Relaxed crystal structures

KEu2Ta3O10 (P4/mmm), relaxed in r2SCAN:
{"group": "P4/mmm", "cell": {"a": 3.924, "c": 15.123}, "sites": [["K", "1a", 0, 0, 0], ["Eu", "2g", 0, 0, 0.3535], ["Ta", "1d", 0.5, 0.5, 0.5], ["Ta", "2h", 0.5, 0.5, 0.2146], ["O", "2e", 0, 0.5, 0.5], ["O", "2h", 0.5, 0.5, 0.0971], ["O", "2h", 0.5, 0.5, 0.3699], ["O", "4i", 0, 0.5, 0.2424]]}

EuSO4 (Pnma), relaxed in r2SCAN:
{"group": "Pnma", "cell": {"a": 8.347, "b": 5.35, "c": 6.878}, "sites": [["Eu", "4c", 0.1842, 0.25, 0.1568], ["S", "4c", 0.437, 0.75, 0.1842], ["O", "4c", 0.5941, 0.75, 0.0905], ["O", "4c", 0.3044, 0.75, 0.0424], ["O", "8d", 0.4218, 0.975, 0.3106]]}

EuB4O7 (Pmn21), relaxed in r2SCAN:
{"group": "Pmn2_1", "cell": {"a": 10.718, "b": 4.43, "c": 4.238}, "sites": [["Eu", "2a", 0, 0.2905, 0], ["B", "4b", 0.3785, 0.1736, 0.0283], ["B", "4b", 0.249, 0.6785, 1.0031], ["O", "2a", 0, 0.7274, 0.4219], ["O", "4b", 0.3586, 0.857, 0.9559], ["O", "4b", 0.3645, 0.2259, 0.3643], ["O", "4b", 0.2224, 0.6321, 0.3605]]}

EuBPO5 (P3121), relaxed in r2SCAN:
{"group": "P3_121", "cell": {"a": 6.857, "c": 6.809}, "sites": [["Eu", "3a", 0.6043, 0, "1/3"], ["P", "3b", 0.5948, 0, "5/6"], ["B", "3a", 0.0985, 0, "1/3"], ["O", "3b", 0.0447, 0, "5/6"], ["O", "6c", 0.3379, 0.1874, 0.3727], ["O", "6c", 0.5872, 0.4503, 0.6462]]}

EuB4O6F2 (P-3), relaxed in r2SCAN:
{"group": "P-3", "cell": {"a": 4.403, "c": 8.011}, "sites": [["Eu", "1a", 0, 0, 0], ["F", "2d", "1/3", "2/3", 0.0459], ["B", "2d", "1/3", "2/3", 0.2592], ["B", "2d", "2/3", "1/3", 0.2932], ["O", "6g", 0.3793, 0.0031, 0.289]]}

CaB4O6F2 (P-3), no spin, relaxed in r2SCAN:
{"group": "P-3", "cell": {"a": 4.351, "c": 7.784}, "sites": [["Ca", "1a", 0, 0, 0], ["F", "2d", "1/3", "2/3", 0.0366], ["B", "2d", "1/3", "2/3", 0.252], ["B", "2d", "2/3", "1/3", 0.288], ["O", "6g", 0.3714, 0.0032, 0.2839]]}

EuB2O3F2 (P21/c), relaxed in r2SCAN:
{"group": "P2_1/c", "cell": {"a": 4.383, "b": 4.21, "c": 17.201, "beta": 91.31}, "sites": [["Eu", "4e", 0.2329, 0.2681, 0.9239], ["B", "4e", 0.6734, 0.8053, 0.8251], ["B", "4e", 0.1754, 0.7786, 0.7489], ["O", "4e", 0.3588, 0.7242, 0.8176], ["O", "4e", 0.7332, 0.1393, 0.8222], ["O", "4e", 0.1356, 0.1378, 0.7344], ["F", "4e", 0.7771, 0.6986, 0.9009], ["F", "4e", 0.2605, 0.7652, 0.9991]]}

EuB2O3F2 (Pnma), relaxed in r2SCAN:
{"group": "Pnma", "cell": {"a": 9.331, "b": 7.748, "c": 4.321}, "sites": [["Eu", "4c", -0.0293, 0.25, 0.2459], ["B", "8d", 0.2232, 0.0845, 0.8055], ["F", "8d", 0.0591, 1.0876, 0.7373], ["O", "4c", 0.2793, 0.25, 0.7117], ["O", "8d", 0.2265, 0.0613, 0.1365]]}
